Relaxed crystal structures

FeSnAs (Pmmn), relaxed in r2SCAN+rVV10:
{"group": "Pmmn", "origin": 2, "cell": {"a": 3.246, "b": 3.938, "c": 9.468}, "sites": [["Fe", "2a", 0.25, 0.25, 0.0051], ["Sn", "2a", 0.25, 0.25, 0.3871], ["As", "2b", 0.25, 0.75, 0.1761]]}

FeSnAs (Pmn21), relaxed in r2SCAN+rVV10:
{"group": "Pmn2_1", "cell": {"a": 3.135, "b": 5.63, "c": 6.348}, "sites": [["Fe", "2a", 0, 0.2925, 0], ["As", "2a", 0, 0.4328, 0.3587], ["Sn", "2a", 0, 0.0629, 0.6358]]}

FeSnAs (P213), relaxed in r2SCAN+rVV10:
{"group": "P2_13", "cell": {"a": 6.215}, "sites": [["Fe", "4a", 0.9699, 0.9699, 0.9699], ["As", "4a", 0.3678, 0.3678, 0.3678], ["Sn", "4a", 0.6231, 0.6231, 0.6231]]}

FeSnAs (P4/nmm), relaxed in r2SCAN+rVV10:
{"group": "P4/nmm", "origin": 2, "cell": {"a": 4.07, "c": 91.978}, "sites": [["Fe", "2a", 0.75, 0.25, 0], ["Fe", "4f", 0.75, 0.25, 0.0307], ["Fe", "4f", 0.75, 0.25, 0.0613], ["Fe", "4f", 0.75, 0.25, 0.0918], ["Fe", "2c", 0.25, 0.25, 0.0153], ["Fe", "2c", 0.25, 0.25, 0.9847], ["Fe", "2c", 0.25, 0.25, 0.0461], ["Fe", "2c", 0.25, 0.25, 0.954], ["Fe", "2c", 0.25, 0.25, 0.077], ["Fe", "2c", 0.25, 0.25, 0.9231], ["As", "2c", 0.25, 0.25, 0.107], ["Sn", "2c", 0.25, 0.25, 0.1406], ["As", "2c", 0.25, 0.25, 0.1708], ["Sn", "2c", 0.25, 0.25, 0.204], ["As", "2c", 0.25, 0.25, 0.2345], ["Sn", "2c", 0.25, 0.25, 0.2664], ["As", "2c", 0.25, 0.25, 0.2976], ["Sn", "2c", 0.25, 0.25, 0.3288], ["As", "2c", 0.25, 0.25, 0.3602], ["Sn", "2c", 0.25, 0.25, 0.3911], ["As", "2c", 0.25, 0.25, 0.4224], ["Sn", "2c", 0.25, 0.25, 0.4533], ["As", "2c", 0.25, 0.25, 0.4845], ["Sn", "2c", 0.25, 0.25, 0.5156], ["As", "2c", 0.25, 0.25, 0.5465], ["Sn", "2c", 0.25, 0.25, 0.5778], ["As", "2c", 0.25, 0.25, 0.6086], ["Sn", "2c", 0.25, 0.25, 0.6401], ["As", "2c", 0.25, 0.25, 0.671], ["Sn", "2c", 0.25, 0.25, 0.7023], ["As", "2c", 0.25, 0.25, 0.7339], ["Sn", "2c", 0.25, 0.25, 0.7645], ["As", "2c", 0.25, 0.25, 0.7973], ["Sn", "2c", 0.25, 0.25, 0.827], ["As", "2c", 0.25, 0.25, 0.8609], ["Sn", "2c", 0.25, 0.25, 0.8897]]}

FeSnAs (P21), relaxed in r2SCAN+rVV10:
{"group": "P2_1", "cell": {"a": 3.285, "b": 5.552, "c": 30.832, "beta": 93.05}, "sites": [["Fe", "2a", -0.0045, 0.5101, -0.0091], ["As", "2a", 0.5173, 0.7199, 0.0346], ["As", "2a", 0.0318, 0.3091, 0.0637], ["Fe", "2a", 0.5536, 0.5173, 0.1071], ["Fe", "2a", 0.5445, 1.0188, 0.0892], ["As", "2a", 0.0659, 0.8097, 0.132], ["As", "2a", 0.5815, 0.2221, 0.1635], ["Fe", "2a", 0.102, 0.004, 0.2056], ["Fe", "2a", 0.0931, 0.5129, 0.1855], ["As", "2a", 0.6153, 0.7123, 0.2293], ["Sn", "2a", 0.1421, 0.1465, 0.2907], ["Sn", "2a", 0.1532, 0.1185, 0.3927], ["Sn", "2a", 0.3134, 0.1306, 0.492], ["Sn", "2a", 0.6191, 0.6082, 0.3144], ["Sn", "2a", 0.8032, 0.6218, 0.4111]]}

FeSnAs (P-3m1), relaxed in r2SCAN+rVV10:
{"group": "P-3m1", "cell": {"a": 4.051, "c": 107.917}, "sites": [["As", "1a", 0, 0, 0], ["Fe", "2d", "2/3", "1/3", 0.0081], ["Fe", "2d", "1/3", "2/3", 0.0152], ["Fe", "2c", 0, 0, 0.0234], ["Fe", "2d", "2/3", "1/3", 0.0307], ["Fe", "2d", "1/3", "2/3", 0.0382], ["Fe", "2c", 0, 0, 0.046], ["Fe", "2d", "2/3", "1/3", 0.0535], ["Fe", "2d", "1/3", "2/3", 0.061], ["Fe", "2c", 0, 0, 0.0687], ["Fe", "2d", "2/3", "1/3", 0.0764], ["Fe", "2d", "1/3", "2/3", 0.0833], ["Fe", "2c", 0, 0, 0.0922], ["Fe", "2d", "2/3", "1/3", 0.0992], ["As", "2d", "1/3", "2/3", 0.1062], ["Sn", "2c", 0, 0, 0.1269], ["As", "2d", "2/3", "1/3", 0.1416], ["Sn", "2d", "1/3", "2/3", 0.1575], ["As", "2c", 0, 0, 0.1732], ["Sn", "2d", "2/3", "1/3", 0.1879], ["As", "2d", "1/3", "2/3", 0.2041], ["Sn", "2c", 0, 0, 0.2187], ["As", "2d", "2/3", "1/3", 0.2344], ["Sn", "2d", "1/3", "2/3", 0.2494], ["As", "2c", 0, 0, 0.2647], ["Sn", "2d", "2/3", "1/3", 0.28], ["As", "2d", "1/3", "2/3", 0.2951], ["Sn", "2c", 0, 0, 0.3107], ["As", "2d", "2/3", "1/3", 0.3254], ["Sn", "2d", "1/3", "2/3", 0.3413], ["As", "2c", 0, 0, 0.3562], ["Sn", "2d", "2/3", "1/3", 0.3718], ["As", "2d", "1/3", "2/3", 0.3877], ["Sn", "2c", 0, 0, 0.4023], ["As", "2d", "2/3", "1/3", 0.4199], ["Sn", "2d", "1/3", "2/3", 0.4333], ["Sn", "2c", 0, 0, 0.4541], ["As", "2d", "2/3", "1/3", 0.4676], ["Sn", "2d", "1/3", "2/3", 0.4849], ["As", "1b", 0, 0, 0.5]]}

FeSnAs (P-3m1), relaxed in r2SCAN+rVV10:
{"group": "P-3m1", "cell": {"a": 4.074, "c": 105.37}, "sites": [["As", "1a", 0, 0, 0], ["Fe", "2d", "2/3", "1/3", 0.0081], ["Fe", "2d", "1/3", "2/3", 0.0157], ["Fe", "2c", 0, 0, 0.0239], ["Fe", "2d", "2/3", "1/3", 0.0309], ["Fe", "2d", "1/3", "2/3", 0.0392], ["Fe", "2c", 0, 0, 0.0467], ["As", "2d", "2/3", "1/3", 0.055], ["Fe", "2d", "1/3", "2/3", 0.063], ["Fe", "2c", 0, 0, 0.0704], ["Fe", "2d", "2/3", "1/3", 0.0788], ["Fe", "2d", "1/3", "2/3", 0.0862], ["Fe", "2c", 0, 0, 0.0938], ["Fe", "2d", "2/3", "1/3", 0.102], ["Fe", "2d", "1/3", "2/3", 0.1092], ["Sn", "2c", 0, 0, 0.1193], ["As", "2d", "1/3", "2/3", 0.1337], ["Sn", "2d", "2/3", "1/3", 0.1511], ["As", "2c", 0, 0, 0.1651], ["Sn", "2d", "1/3", "2/3", 0.1824], ["As", "2d", "2/3", "1/3", 0.1974], ["Sn", "2c", 0, 0, 0.2134], ["As", "2d", "1/3", "2/3", 0.2293], ["Sn", "2d", "2/3", "1/3", 0.2445], ["As", "2c", 0, 0, 0.2606], ["Sn", "2d", "1/3", "2/3", 0.2757], ["As", "2d", "2/3", "1/3", 0.2915], ["Sn", "2c", 0, 0, 0.3071], ["As", "2d", "1/3", "2/3", 0.3221], ["Sn", "2d", "2/3", "1/3", 0.3384], ["As", "2c", 0, 0, 0.3534], ["Sn", "2d", "1/3", "2/3", 0.3695], ["As", "2d", "2/3", "1/3", 0.3855], ["Sn", "2c", 0, 0, 0.4004], ["As", "2d", "1/3", "2/3", 0.4183], ["Sn", "2d", "2/3", "1/3", 0.432], ["Sn", "2c", 0, 0, 0.4532], ["As", "2d", "1/3", "2/3", 0.4669], ["Sn", "2d", "2/3", "1/3", 0.4847], ["As", "1b", 0, 0, 0.5]]}

FeSnAs (Fmmm), relaxed in r2SCAN+rVV10:
{"group": "Fmmm", "cell": {"a": 8.661, "b": 9.475, "c": 5.15}, "sites": [["Fe", "8f", 0.25, 0.25, 0.25], ["Sn", "8g", 0.1616, 0, 0], ["As", "8h", 0, 0.33, 0]]}

SnAs (Fm-3m), no spin, relaxed in r2SCAN+rVV10:
{"group": "Fm-3m", "cell": {"a": 5.725}, "sites": [["Sn", "4a", 0, 0, 0], ["As", "4b", 0.5, 0.5, 0.5]]}

FeSnAs (P21/m), relaxed in r2SCAN+rVV10:
{"group": "P2_1/m", "cell": {"a": 6.039, "b": 3.255, "c": 45.104, "beta": 93.15}, "sites": [["Fe", "2e", 0.0999, 0.25, 0.2548], ["Fe", "2e", 0.152, 0.25, 0.3767], ["Fe", "2e", 0.2031, 0.25, 0.4995], ["Fe", "2e", 0.2216, 0.25, 0.3158], ["Fe", "2e", 0.254, 0.25, 0.6225], ["Fe", "2e", 0.2714, 0.25, 0.4381], ["Fe", "2e", 0.3218, 0.25, 0.561], ["Fe", "2e", 0.3693, 0.25, 0.6843], ["Sn", "2e", 0.1739, 0.25, 0.7765], ["Sn", "2e", 0.1832, 0.25, 0.8435], ["Sn", "2e", 0.2363, 0.25, 0.9677], ["Sn", "2e", 0.2867, 0.25, 0.0908], ["Sn", "2e", 0.6598, 0.25, 0.7818], ["Sn", "2e", 0.6867, 0.25, 0.8487], ["Sn", "2e", 0.7371, 0.25, 0.9707], ["Sn", "2e", 0.7891, 0.25, 0.0939], ["As", "2e", 0.5137, 0.25, 0.3522], ["As", "2e", 0.5627, 0.25, 0.4749], ["As", "2e", 0.6131, 0.25, 0.5977], ["As", "2e", 0.6641, 0.25, 0.7199], ["As", "2e", 0.8411, 0.25, 0.2911], ["As", "2e", 0.8912, 0.25, 0.4135], ["As", "2e", 0.942, 0.25, 0.5363], ["As", "2e", 0.9951, 0.25, 0.6594]]}
